Relaxed structures from a DFT study of the bcc W(110) / about 5 Å of melt-quenched TaN / bcc W(110) junction

They can include metastable forms and reference structures, such as a clean host or a free molecule. Learned potentials proposed many of the starting structures, and made any amorphous part.

The stack (N18Ta18W120), relaxed in r2SCAN under constraints:
156
Lattice="8.9633 0 0 -4.4816 9.507 0 0 0 39" pbc="T T F"
W 2.241 0 6.5
W 6.722 0 6.5
W 0 1.584 6.5
W 4.482 1.584 6.5
W 2.241 3.169 6.5
W 6.722 3.169 6.5
W 0 4.753 6.5
W 4.482 4.753 6.5
W -2.241 6.338 6.5
W 2.241 6.338 6.5
W 0 7.922 6.5
W 4.482 7.922 6.5
W 0 0 8.741
W 4.482 0 8.741
W 2.241 1.584 8.741
W 6.722 1.584 8.741
W 0 3.169 8.741
W 4.482 3.169 8.741
W -2.241 4.753 8.741
W 2.241 4.753 8.741
W 0 6.338 8.741
W 4.482 6.338 8.741
W -2.241 7.922 8.741
W 2.241 7.922 8.741
W 2.237 0.004 10.984
W 6.724 0.003 10.992
W 0.002 1.578 10.983
W 4.48 1.587 10.982
W 2.244 3.176 10.987
W 6.722 3.17 10.983
W 0.001 4.753 10.983
W 4.483 4.758 10.991
W -2.243 6.341 10.99
W 2.244 6.345 10.998
W 0.007 7.924 10.977
W 4.473 7.921 10.987
W 4.477 0.006 13.201
W 8.948 0.003 13.236
W 2.219 1.584 13.207
W 6.733 1.575 13.212
W 0.001 3.168 13.207
W 4.481 3.163 13.222
W 6.71 4.737 13.214
W 2.262 4.755 13.221
W 0.014 6.345 13.216
W -2.261 7.92 13.184
W 4.471 6.347 13.26
W 2.254 7.93 13.25
W 2.191 0.003 15.399
W 4.493 1.53 15.414
W 2.236 3.147 15.449
W 0.076 4.728 15.352
W -0.061 7.965 15.376
W 6.736 0.087 15.506
W -0.012 1.597 15.528
W 6.734 3.208 15.458
W 4.393 4.727 15.503
W -2.226 6.327 15.458
W 2.19 6.414 15.595
W 4.522 7.92 15.582
N -1.551 4.714 16.796
N 4.448 4.537 17.566
N 1.762 6.606 17.588
Ta 2.312 1.735 17.833
Ta 4.938 2.591 17.845
Ta -0.241 6.106 17.756
Ta 5.533 6.166 17.823
Ta -0.44 3.143 17.857
Ta 2.464 4.69 17.93
Ta -1.684 8.46 17.866
Ta 1.311 8.639 17.875
Ta 4.418 9.328 18.032
N 4.107 0.568 18.169
N 1.326 3.255 18.941
N -3.245 7.837 19.146
N 3.001 8.433 19.248
N -0.261 7.716 19.276
N -0.792 1.857 19.367
N -0.726 4.904 19.392
N 5.433 2.224 19.88
N 5.607 5.24 19.89
N 2.78 5.537 19.983
Ta 4.102 0.523 20.301
Ta 4.305 6.902 20.335
Ta 6.948 0.659 20.413
Ta 6.923 3.608 20.434
Ta -1.749 6.514 20.405
Ta 1.464 7.486 20.428
Ta 1.081 1.694 20.494
Ta 4.057 3.752 20.581
Ta 0.944 4.732 20.62
N 2.223 3.216 21.446
N 2.382 0.401 21.55
N 8.566 0.46 21.634
N -0.41 3.423 21.685
N 0.138 8.395 21.724
W 3.233 8.368 22.812
W 3.252 1.972 22.851
W 7.628 2.001 22.925
W -1.344 5.086 22.907
W 0.859 6.717 22.95
W 5.406 6.738 22.919
W 5.444 0.329 22.968
W 5.394 3.552 22.989
W 3.209 5.256 22.989
W -1.44 8.332 22.951
W 0.957 0.394 23.136
W 1.012 3.601 23.151
W 3.197 0.383 25.213
W 7.644 0.361 25.22
W 0.946 1.965 25.234
W 5.422 1.965 25.199
W -1.308 3.558 25.24
W 3.196 3.557 25.22
W 0.911 5.15 25.248
W 5.429 5.138 25.215
W -1.319 6.724 25.202
W 3.154 6.714 25.177
W -3.577 8.287 25.22
W 0.935 8.306 25.202
W 5.413 0.392 27.45
W 3.174 1.97 27.449
W 7.656 1.969 27.445
W 5.415 3.553 27.449
W 3.174 5.142 27.446
W -1.31 8.308 27.441
W 0.933 0.375 27.457
W 0.935 3.561 27.472
W -1.311 5.142 27.456
W 0.933 6.737 27.46
W 5.408 6.714 27.453
W 3.169 8.309 27.453
W 3.173 0.383 29.698
W 7.655 0.383 29.698
W 0.932 1.968 29.698
W 5.414 1.968 29.698
W -1.309 3.552 29.698
W 3.173 3.552 29.698
W 0.932 5.137 29.698
W 5.414 5.137 29.698
W -1.309 6.721 29.698
W 3.173 6.721 29.698
W -3.549 8.306 29.698
W 0.932 8.306 29.698
W 0.932 0.383 31.939
W 5.414 0.383 31.939
W 3.173 1.968 31.939
W 7.655 1.968 31.939
W 0.932 3.552 31.939
W 5.414 3.552 31.939
W -1.309 5.137 31.939
W 3.173 5.137 31.939
W 0.932 6.721 31.939
W 5.414 6.721 31.939
W -1.309 8.306 31.939
W 3.173 8.306 31.939

The stack (N18Ta18W120), relaxed in r2SCAN under constraints:
156
Lattice="8.9633 0 0 -4.4816 9.507 0 0 0 39" pbc="T T F"
W 2.241 0 6.5
W 6.722 0 6.5
W 0 1.584 6.5
W 4.482 1.584 6.5
W 2.241 3.169 6.5
W 6.722 3.169 6.5
W 0 4.753 6.5
W 4.482 4.753 6.5
W -2.241 6.338 6.5
W 2.241 6.338 6.5
W 0 7.922 6.5
W 4.482 7.922 6.5
W 0 0 8.741
W 4.482 0 8.741
W 2.241 1.584 8.741
W 6.722 1.584 8.741
W 0 3.169 8.741
W 4.482 3.169 8.741
W -2.241 4.753 8.741
W 2.241 4.753 8.741
W 0 6.338 8.741
W 4.482 6.338 8.741
W -2.241 7.922 8.741
W 2.241 7.922 8.741
W 2.242 -0.001 10.982
W 6.72 0.001 10.979
W 0.001 1.586 10.986
W 4.483 1.586 10.987
W 2.239 3.168 10.994
W 6.719 3.172 10.988
W 0.004 4.753 10.987
W 4.479 4.753 10.986
W -2.241 6.335 10.985
W 2.245 6.335 10.992
W -0.002 7.918 10.993
W 4.485 7.919 10.987
W 0.003 0.004 13.21
W 2.256 1.599 13.213
W 6.715 1.584 13.202
W -0.004 3.16 13.231
W 4.474 3.181 13.238
W 2.239 4.748 13.239
W -2.234 4.76 13.214
W -0.003 6.33 13.222
W 4.494 6.349 13.233
W -2.229 7.919 13.226
W 2.245 7.908 13.215
W 0.008 9.498 13.21
W 6.724 0.094 15.446
W 0.115 1.528 15.418
W 4.421 1.582 15.417
W 6.659 3.16 15.447
W 2.252 3.129 15.514
W -0.021 4.694 15.497
W 4.533 4.916 15.493
W -2.146 6.341 15.497
W 2.153 6.327 15.454
W 0.095 7.888 15.5
W 4.412 7.923 15.455
W -2.223 9.411 15.472
N 7.457 1.613 16.699
N -2.826 7.88 16.665
N 3.571 6.514 16.927
N 3.449 2.361 17.091
Ta -0.353 2.978 17.711
Ta 2.389 8.244 17.766
Ta 5.697 1.757 17.868
Ta 3.37 4.241 17.898
Ta 6.417 4.623 17.954
Ta 0.357 5.807 17.954
Ta -0.975 8.376 18.031
Ta 2.051 1.341 18.246
Ta 5.096 7.046 18.16
N -1.535 6.486 18.836
N 6.919 0.421 19.047
N 4.042 0.688 19.014
N 0.886 7.581 18.988
N -2.935 8.876 18.986
N 4.986 3.478 19.066
N 2.034 5.169 19.054
N 0.304 1.85 19.424
Ta 4.215 9.271 20.093
Ta 1.314 3.553 20.168
Ta 7.426 2.268 20.326
Ta 4.015 2.259 20.42
Ta -1.055 5.147 20.43
Ta 2.469 6.704 20.383
Ta 0.925 9.062 20.39
Ta 5.025 5.019 20.545
N 4.55 7.098 20.499
Ta -2.356 7.628 20.612
N 5.705 1.423 21.288
N 3.054 3.762 21.438
N 0.76 5.341 21.431
N 1.297 0.244 21.578
N -0.764 8.588 21.578
W 0.019 6.932 22.619
W 2.169 2.13 22.734
W -0.107 3.745 22.796
W 2.317 5.226 22.807
W 4.465 6.937 22.792
W -0.147 0.621 22.901
W 4.502 0.572 22.874
W -2.305 5.405 22.886
W 2.305 8.458 22.878
W 6.689 2.183 22.973
W 4.508 3.755 23.003
W -2.288 8.615 23.043
W 2.217 0.623 25.14
W 6.677 0.586 25.129
W -0.02 2.2 25.114
W 4.439 2.181 25.141
W 2.199 3.764 25.084
W -0.007 5.352 25.061
W 4.456 5.365 25.11
W -2.251 6.93 25.121
W 2.213 6.929 25.063
W -0.014 8.504 25.117
W 4.459 8.518 25.125
W 6.715 3.781 25.152
W -0.025 0.6 27.348
W -0.023 3.773 27.35
W -2.263 5.352 27.349
W 2.216 5.352 27.334
W -0.018 6.93 27.34
W 4.454 6.938 27.349
W 2.218 8.511 27.348
W 4.459 0.59 27.359
W 2.213 2.189 27.359
W 6.697 2.18 27.351
W 4.453 3.771 27.353
W -2.263 8.519 27.36
W 2.217 0.599 29.596
W 6.698 0.599 29.596
W -0.024 2.183 29.596
W 4.457 2.183 29.596
W 2.217 3.767 29.596
W 6.698 3.767 29.596
W -0.024 5.352 29.596
W 4.457 5.352 29.596
W -2.265 6.936 29.596
W 2.217 6.936 29.596
W -0.024 8.521 29.596
W 4.458 8.521 29.596
W -0.024 0.599 31.837
W 4.457 0.599 31.837
W 2.217 2.183 31.837
W 6.698 2.183 31.837
W -0.024 3.767 31.837
W 4.457 3.767 31.837
W -2.265 5.352 31.837
W 2.217 5.352 31.837
W -0.024 6.936 31.837
W 4.458 6.936 31.837
W -2.265 8.521 31.837
W 2.217 8.521 31.837

The stack (N18Ta18W120), relaxed in r2SCAN under constraints:
156
Lattice="8.9633 0 0 -4.4816 9.507 0 0 0 39" pbc="T T F"
W 2.241 0 6.5
W 6.722 0 6.5
W 0 1.584 6.5
W 4.482 1.584 6.5
W 2.241 3.169 6.5
W 6.722 3.169 6.5
W 0 4.753 6.5
W 4.482 4.753 6.5
W -2.241 6.338 6.5
W 2.241 6.338 6.5
W 0 7.922 6.5
W 4.482 7.922 6.5
W 0 0 8.741
W 4.482 0 8.741
W 2.241 1.584 8.741
W 6.722 1.584 8.741
W 0 3.169 8.741
W 4.482 3.169 8.741
W -2.241 4.753 8.741
W 2.241 4.753 8.741
W 0 6.338 8.741
W 4.482 6.338 8.741
W -2.241 7.922 8.741
W 2.241 7.922 8.741
W 2.241 0.002 10.978
W 6.718 0.001 10.972
W -0.005 1.587 10.988
W 4.481 1.587 10.983
W 2.247 3.166 11.004
W 6.714 3.171 11.007
W -0.001 4.737 10.988
W 4.482 4.745 10.995
W -2.24 6.331 10.989
W 2.251 6.326 10.986
W -0.001 7.914 10.971
W 4.494 7.922 10.978
W -0.002 0.023 13.171
W 2.241 1.604 13.238
W 6.715 1.599 13.229
W 2.246 4.738 13.247
W 0.004 6.303 13.202
W 4.502 6.366 13.229
W -2.232 7.917 13.209
W 2.268 7.924 13.169
W 0.001 9.501 13.165
W -0.001 3.163 13.252
W 4.474 3.17 13.302
W 6.709 4.756 13.263
W 0.101 7.847 15.297
W 6.775 0.033 15.385
W 4.468 1.365 15.432
W -0.058 4.665 15.434
W 4.526 4.783 15.405
W 4.443 7.924 15.424
W -2.319 9.491 15.389
W -0.015 1.615 15.472
W 2.243 6.33 15.451
W 6.699 3.2 15.646
W -2.07 6.442 15.597
W 2.256 3.129 15.765
N 1.541 4.856 16.754
N 3.72 6.723 16.989
N 5.234 4.102 17.15
N 5.616 0.466 17.184
Ta -0.847 8.784 17.625
N -1.773 6.678 17.734
Ta 1.4 1.115 17.896
Ta 0.284 6.048 17.868
Ta 2.249 8.141 17.919
Ta 7.433 1.347 18.008
Ta 4.639 2.255 18
N 2.612 2.862 17.958
Ta 3.377 4.867 18.12
Ta 5.36 7.531 18.108
Ta -2.082 4.636 18.255
N 4.25 9.211 18.323
N 0.351 7.853 18.822
N 2.19 6.287 19.14
N -0.205 4.486 19.191
N 6.319 2.695 19.319
N 5.155 5.713 19.302
N 3.997 0.963 19.399
N 2.236 9.268 19.74
N 1.36 1.136 19.955
Ta 2.704 2.635 20.263
Ta 1.404 4.928 20.429
Ta 8.703 0.022 20.468
Ta -0.937 3.057 20.578
Ta 5.249 4.175 20.657
Ta -1.595 9.324 20.667
Ta 5.68 1.096 20.761
Ta 0.953 7.64 20.762
Ta -3.135 6.978 20.869
N -1.138 7.329 20.984
N 4.16 2.7 21.714
N 0.116 4.398 21.888
W 3.272 4.237 22.942
W 3.272 1.203 22.981
W 7.808 1.168 23.009
W 0.987 2.772 22.965
W -1.18 7.506 23.038
W 3.29 7.465 22.978
W 5.432 5.818 23.149
W 1.053 5.887 23.085
W -3.456 9.031 23.063
W 1.058 9.082 23.089
W 5.621 2.715 23.165
W -1.35 4.362 23.174
W 1.053 1.146 25.265
W 5.519 1.136 25.312
W -1.184 2.719 25.313
W 3.264 2.733 25.279
W 1.04 4.302 25.278
W 5.474 4.311 25.346
W -1.215 5.904 25.325
W 3.249 5.912 25.282
W -3.448 7.498 25.301
W 1.027 7.488 25.303
W -1.205 9.073 25.308
W 3.277 9.062 25.283
W 3.27 1.148 27.528
W 7.758 1.14 27.526
W 1.036 2.727 27.529
W 5.51 2.726 27.54
W -1.209 4.315 27.532
W 3.258 4.317 27.528
W 1.031 5.901 27.536
W 5.507 5.905 27.546
W -1.213 7.489 27.541
W 3.273 7.487 27.524
W -3.454 9.075 27.532
W 1.034 9.068 27.543
W 1.029 1.147 29.779
W 5.51 1.147 29.779
W -1.212 2.731 29.779
W 3.27 2.731 29.779
W 1.029 4.316 29.779
W 5.51 4.316 29.779
W -1.212 5.9 29.779
W 3.27 5.9 29.779
W -3.453 7.485 29.779
W 1.029 7.485 29.779
W -1.212 9.069 29.779
W 3.27 9.069 29.779
W 3.27 1.147 32.02
W 7.751 1.147 32.02
W 1.029 2.731 32.02
W 5.51 2.731 32.02
W -1.212 4.316 32.02
W 3.27 4.316 32.02
W 1.029 5.9 32.02
W 5.51 5.9 32.02
W -1.212 7.485 32.02
W 3.27 7.485 32.02
W -3.453 9.069 32.02
W 1.029 9.069 32.02

One of the parted halves (N6Ta9W60), relaxed in r2SCAN with the first 24 atoms held:
75
Lattice="8.9633 0 0 -4.4816 9.507 0 0 0 39" pbc="T T F"
W 2.241 0 6.5
W 6.722 0 6.5
W 0 1.584 6.5
W 4.482 1.584 6.5
W 2.241 3.169 6.5
W 6.722 3.169 6.5
W 0 4.753 6.5
W 4.482 4.753 6.5
W -2.241 6.338 6.5
W 2.241 6.338 6.5
W 0 7.922 6.5
W 4.482 7.922 6.5
W 0 0 8.741
W 4.482 0 8.741
W 2.241 1.584 8.741
W 6.722 1.584 8.741
W 0 3.169 8.741
W 4.482 3.169 8.741
W -2.241 4.753 8.741
W 2.241 4.753 8.741
W 0 6.338 8.741
W 4.482 6.338 8.741
W -2.241 7.922 8.741
W 2.241 7.922 8.741
W 2.237 0.003 10.982
W 6.725 0.005 10.986
W 0 1.585 10.981
W 4.48 1.591 10.981
W 2.244 3.179 10.992
W 6.721 3.172 10.989
W 0.002 4.753 10.986
W 4.48 4.76 10.994
W -2.244 6.338 10.987
W 2.24 6.343 11.002
W 0 7.922 10.979
W 4.473 7.92 10.988
W 4.48 0.001 13.186
W 8.956 0.005 13.208
W 2.228 1.583 13.198
W 6.723 1.584 13.213
W 0.001 3.168 13.226
W 4.48 3.177 13.239
W 6.713 4.736 13.221
W 2.253 4.767 13.239
W -0.001 6.342 13.222
W -2.26 7.914 13.192
W 2.236 7.922 13.236
W 4.473 6.332 13.251
W 6.741 0.058 15.439
W 4.487 1.534 15.413
W 0.066 4.749 15.399
W -0.069 7.949 15.406
W -2.279 9.495 15.39
W -0.003 1.612 15.501
W 2.256 3.163 15.454
W 6.716 3.244 15.495
W 4.401 4.739 15.54
W -2.266 6.314 15.465
W 4.478 7.898 15.481
W 2.2 6.423 15.578
N -1.575 4.761 16.908
Ta -0.202 6.215 17.63
Ta 4.992 2.559 17.719
Ta -0.331 3.188 17.729
Ta -4.383 9.308 17.705
Ta 2.327 1.667 17.751
Ta 2.404 4.654 17.787
Ta 1.4 8.688 17.751
N 4.444 4.555 17.896
Ta 5.673 6.193 17.883
N 1.814 6.631 17.868
Ta -1.502 8.541 17.939
N 4.321 0.595 18.287
N 1.38 3.171 18.726
N -3.366 7.951 18.712

One of the parted halves (N12Ta9W60), relaxed in r2SCAN with the first 24 atoms held:
81
Lattice="8.9633 0 0 -4.4816 9.507 0 0 0 39" pbc="T T F"
W 3.173 0.383 29.698
W 7.655 0.383 29.698
W 0.932 1.968 29.698
W 5.414 1.968 29.698
W -1.309 3.552 29.698
W 3.173 3.552 29.698
W 0.932 5.137 29.698
W 5.414 5.137 29.698
W -1.309 6.721 29.698
W 3.173 6.721 29.698
W -3.549 8.306 29.698
W 0.932 8.306 29.698
W 0.932 0.383 31.939
W 5.414 0.383 31.939
W 3.173 1.968 31.939
W 7.655 1.968 31.939
W 0.932 3.552 31.939
W 5.414 3.552 31.939
W -1.309 5.137 31.939
W 3.173 5.137 31.939
W 0.932 6.721 31.939
W 5.414 6.721 31.939
W -1.309 8.306 31.939
W 3.173 8.306 31.939
N -0.867 1.966 19.511
N 2.646 5.018 19.542
N -1.343 8.264 19.566
N 2.494 8.124 19.704
N -0.61 5.572 19.751
N 5.306 2.03 19.921
N 5.368 5.085 19.911
Ta 0.609 7.56 19.919
Ta -2.198 6.564 20.242
Ta 6.874 0.588 20.318
Ta 6.817 3.545 20.368
Ta 3.922 3.577 20.418
Ta 3.902 0.515 20.452
Ta 3.606 6.499 20.469
Ta 1.048 4.926 20.707
Ta 0.621 1.843 20.814
N 8.47 0.283 21.615
N 2.245 3.344 21.601
N -0.419 3.561 21.59
N 2.294 0.524 21.665
N 0.252 8.381 21.703
W 3.249 1.988 22.931
W 7.586 1.967 22.868
W 5.415 3.54 22.947
W -1.354 5.098 22.919
W 3.239 5.121 22.925
W 5.42 6.729 22.93
W 0.973 6.76 22.862
W -1.42 8.347 22.913
W 3.25 8.355 22.942
W 5.441 0.349 22.975
W 0.922 0.393 23.166
W 0.931 3.576 23.196
W 3.191 0.367 25.216
W 7.638 0.377 25.22
W 5.418 1.981 25.209
W -1.318 3.564 25.214
W 3.184 3.56 25.243
W 5.417 5.132 25.197
W 0.938 5.17 25.23
W -1.29 6.723 25.168
W 3.166 6.719 25.198
W -3.555 8.275 25.229
W 0.939 8.303 25.194
W 0.936 1.97 25.255
W 5.413 0.389 27.447
W 5.417 3.555 27.449
W -1.309 5.146 27.442
W 3.175 5.141 27.448
W -1.307 8.303 27.444
W 3.17 8.303 27.449
W 0.931 0.368 27.467
W 3.172 1.968 27.453
W 7.657 1.97 27.451
W 0.929 3.565 27.475
W 0.935 6.737 27.464
W 5.418 6.709 27.451

One of the parted halves (N17Ta18W60), relaxed in r2SCAN with the first 24 atoms held:
95
Lattice="8.9633 0 0 -4.4816 9.507 0 0 0 39" pbc="T T F"
W 2.241 0 6.5
W 6.722 0 6.5
W 0 1.584 6.5
W 4.482 1.584 6.5
W 2.241 3.169 6.5
W 6.722 3.169 6.5
W 0 4.753 6.5
W 4.482 4.753 6.5
W -2.241 6.338 6.5
W 2.241 6.338 6.5
W 0 7.922 6.5
W 4.482 7.922 6.5
W 0 0 8.741
W 4.482 0 8.741
W 2.241 1.584 8.741
W 6.722 1.584 8.741
W 0 3.169 8.741
W 4.482 3.169 8.741
W -2.241 4.753 8.741
W 2.241 4.753 8.741
W 0 6.338 8.741
W 4.482 6.338 8.741
W -2.241 7.922 8.741
W 2.241 7.922 8.741
W 6.72 0 10.978
W 0.001 1.584 10.986
W 4.484 1.584 10.988
W 2.24 3.167 10.991
W 6.72 3.173 10.988
W 0.005 4.751 10.988
W 4.478 4.753 10.983
W -2.241 6.336 10.986
W 2.243 6.334 10.991
W -0.003 7.916 10.993
W 4.485 7.918 10.987
W -2.237 9.505 10.983
W 0.006 0.004 13.209
W 2.256 1.601 13.209
W 6.718 1.578 13.198
W -0.001 3.161 13.234
W 4.478 3.179 13.235
W 2.24 4.749 13.234
W -2.233 4.763 13.21
W -0.009 6.332 13.232
W 4.497 6.355 13.228
W -2.231 7.922 13.236
W 2.24 7.905 13.215
W 0.005 9.492 13.214
W 6.727 0.084 15.438
W 0.127 1.519 15.418
W 4.42 1.574 15.409
W 6.669 3.149 15.444
W 2.157 6.327 15.439
W 2.265 3.129 15.513
W -0.019 4.68 15.494
W 4.536 4.903 15.456
W -2.161 6.349 15.521
W 0.091 7.874 15.521
W 4.414 7.925 15.463
W -2.226 9.419 15.475
N 7.472 1.589 16.68
N -2.821 7.918 16.707
N 3.555 6.53 16.934
N 3.448 2.348 17.108
Ta -0.349 2.927 17.736
Ta 6.471 4.605 17.835
Ta 2.275 8.183 17.793
Ta 5.706 1.702 17.86
Ta 3.42 4.259 17.856
Ta 0.181 5.897 17.903
Ta -1.042 8.435 18.072
Ta 5.055 7.06 18.19
Ta 2.048 1.429 18.354
N 1.917 5.194 18.794
N -1.646 6.503 18.922
N 6.85 0.378 19.019
N 5.159 3.444 19.03
N 4.034 0.74 19.088
N 0.814 7.597 19.1
N -2.958 8.998 19.134
N 0.145 1.925 19.629
Ta 4.057 9.136 19.776
Ta 1.383 3.661 20.132
Ta 7.121 2.521 20.177
Ta 5.139 5.134 20.348
Ta 2.413 6.376 20.311
Ta 4.096 2.435 20.374
N 4.539 7.164 20.433
Ta 0.658 9.117 20.527
Ta -0.979 5.239 20.564
Ta -2.205 7.72 20.626
N 3.346 4.356 20.89
N 5.613 1.498 21.25
N 0.838 5.33 21.228
N -0.754 8.427 21.62

One of the parted halves (NW60), relaxed in r2SCAN with the first 24 atoms held:
61
Lattice="8.9633 0 0 -4.4816 9.507 0 0 0 39" pbc="T T F"
W 2.217 0.599 29.596
W 6.698 0.599 29.596
W -0.024 2.183 29.596
W 4.457 2.183 29.596
W 2.217 3.767 29.596
W 6.698 3.767 29.596
W -0.024 5.352 29.596
W 4.457 5.352 29.596
W -2.265 6.936 29.596
W 2.217 6.936 29.596
W -0.024 8.521 29.596
W 4.458 8.521 29.596
W -0.024 0.599 31.837
W 4.457 0.599 31.837
W 2.217 2.183 31.837
W 6.698 2.183 31.837
W -0.024 3.767 31.837
W 4.457 3.767 31.837
W -2.265 5.352 31.837
W 2.217 5.352 31.837
W -0.024 6.936 31.837
W 4.458 6.936 31.837
W -2.265 8.521 31.837
W 2.217 8.521 31.837
N 1.706 0.597 21.792
W -0.083 0.601 22.896
W 4.539 0.601 22.95
W 2.213 2.165 22.874
W 6.695 2.191 22.938
W 4.451 3.774 22.946
W 2.22 5.335 22.948
W -2.265 5.371 22.946
W -2.271 8.537 22.876
W 2.215 8.514 22.936
W -0.016 3.768 22.975
W -0.03 6.934 22.95
W 4.464 6.94 22.971
W 2.218 0.599 25.107
W 6.704 0.599 25.107
W -0.016 2.188 25.099
W 4.448 2.19 25.097
W 2.223 3.785 25.13
W 6.695 3.765 25.106
W -0.024 5.354 25.105
W 4.457 5.354 25.105
W -2.261 6.92 25.13
W 2.216 6.94 25.107
W -0.034 8.516 25.098
W 4.465 8.522 25.098
W 4.456 0.599 27.35
W 6.696 2.182 27.348
W -2.266 5.354 27.349
W 2.216 5.351 27.349
W 2.215 8.522 27.349
W -0.023 0.6 27.351
W 2.218 2.186 27.355
W -0.03 3.766 27.355
W 4.463 3.768 27.358
W -0.019 6.937 27.357
W 4.452 6.94 27.356
W -2.264 8.518 27.355

One of the parted halves (NW60), relaxed in r2SCAN with the first 24 atoms held:
61
Lattice="8.9633 0 0 -4.4816 9.507 0 0 0 39" pbc="T T F"
W 2.241 0 6.5
W 6.722 0 6.5
W 0 1.584 6.5
W 4.482 1.584 6.5
W 2.241 3.169 6.5
W 6.722 3.169 6.5
W 0 4.753 6.5
W 4.482 4.753 6.5
W -2.241 6.338 6.5
W 2.241 6.338 6.5
W 0 7.922 6.5
W 4.482 7.922 6.5
W 0 0 8.741
W 4.482 0 8.741
W 2.241 1.584 8.741
W 6.722 1.584 8.741
W 0 3.169 8.741
W 4.482 3.169 8.741
W -2.241 4.753 8.741
W 2.241 4.753 8.741
W 0 6.338 8.741
W 4.482 6.338 8.741
W -2.241 7.922 8.741
W 2.241 7.922 8.741
W 2.24 0.002 10.987
W -0.005 1.587 10.981
W 4.487 1.585 10.979
W 2.241 3.166 10.981
W 6.721 3.17 10.988
W 0.002 4.754 10.986
W 4.48 4.753 10.987
W -2.243 6.337 10.988
W 2.243 6.341 10.982
W -0.005 7.921 10.981
W 4.487 7.923 10.978
W 2.24 9.505 10.987
W 0 0.001 13.231
W 4.481 0.001 13.232
W 2.246 1.567 13.207
W 6.722 1.588 13.23
W 0.008 3.169 13.239
W 4.473 3.163 13.239
W -2.235 4.754 13.23
W 2.242 4.754 13.229
W 0.008 6.342 13.238
W 4.472 6.345 13.24
W -2.243 7.92 13.23
W 2.247 7.94 13.206
W 2.24 0.018 15.39
W 0.006 1.587 15.365
W 4.476 1.581 15.387
W 6.72 3.161 15.4
W -0.058 4.756 15.441
W 4.564 4.754 15.388
W -2.245 6.345 15.398
W 0.007 7.922 15.362
W 4.475 7.928 15.391
W 2.244 9.489 15.388
W 2.235 3.184 15.46
W 2.237 6.32 15.462
N 1.73 4.753 16.543

One of the parted halves (N17Ta18W60), relaxed in r2SCAN with the first 24 atoms held:
95
Lattice="8.9633 0 0 -4.4816 9.507 0 0 0 39" pbc="T T F"
W 1.029 1.147 29.779
W 5.51 1.147 29.779
W -1.212 2.731 29.779
W 3.27 2.731 29.779
W 1.029 4.316 29.779
W 5.51 4.316 29.779
W -1.212 5.9 29.779
W 3.27 5.9 29.779
W -3.453 7.485 29.779
W 1.029 7.485 29.779
W -1.212 9.069 29.779
W 3.27 9.069 29.779
W 3.27 1.147 32.02
W 7.751 1.147 32.02
W 1.029 2.731 32.02
W 5.51 2.731 32.02
W -1.212 4.316 32.02
W 3.27 4.316 32.02
W 1.029 5.9 32.02
W 5.51 5.9 32.02
W -1.212 7.485 32.02
W 3.27 7.485 32.02
W -3.453 9.069 32.02
W 1.029 9.069 32.02
N 5.844 0.267 17.207
N 5.147 4.066 17.153
N 3.81 6.817 17.2
N 0.354 0.139 17.294
Ta -0.478 8.782 17.256
N -1.739 6.738 17.496
Ta 2.018 1.123 17.719
Ta 4.917 2.098 17.857
Ta -3.483 7.667 17.898
Ta 2.248 7.773 17.925
N 2.916 2.942 17.986
Ta 7.656 0.827 18.147
Ta 3.692 4.912 18.211
Ta 0.088 6.216 18.226
Ta 6.69 4.624 18.312
N 6.887 2.595 18.471
N 0.122 8.156 18.966
N -0.272 4.419 19.1
N 2.101 6.212 19.216
N 5.285 5.813 19.297
N 1.721 1.053 19.641
N 4.554 1.468 19.688
N 2.606 9.028 19.684
Ta 2.847 2.666 20.254
Ta -1.244 9.291 20.289
Ta 1.337 4.812 20.417
Ta -1.059 3.061 20.501
Ta 0.104 0.189 20.556
Ta 6.079 0.861 20.804
Ta 5.286 4.249 20.801
Ta -3.126 7.124 20.791
Ta 0.946 7.496 20.772
N -1.144 7.302 20.971
N 4.106 2.852 21.827
N 0.053 4.339 21.865
W 3.287 1.206 22.934
W 0.994 2.743 22.908
W 3.248 4.278 23.024
W -1.19 7.501 23.001
W 3.277 7.491 23.034
W -3.43 9.063 23.015
W 7.826 1.171 23.055
W 5.631 2.678 23.144
W 1.03 5.852 23.085
W 5.443 5.86 23.128
W 1.043 9.043 23.086
W -1.355 4.354 23.2
W 1.059 1.142 25.265
W 5.518 1.132 25.305
W -1.177 2.718 25.318
W 3.258 2.729 25.271
W 1.03 4.304 25.294
W 5.467 4.307 25.332
W -1.222 5.912 25.331
W 3.244 5.92 25.291
W -3.438 7.495 25.299
W 1.01 7.485 25.304
W -1.21 9.079 25.291
W 3.282 9.052 25.278
W 3.27 1.144 27.528
W 7.758 1.139 27.531
W 1.037 2.724 27.528
W 5.508 2.725 27.535
W -1.215 4.315 27.535
W 3.259 4.314 27.531
W 1.028 5.899 27.54
W 5.503 5.904 27.544
W -1.214 7.49 27.538
W 3.271 7.485 27.524
W -3.455 9.073 27.529
W 1.033 9.07 27.54
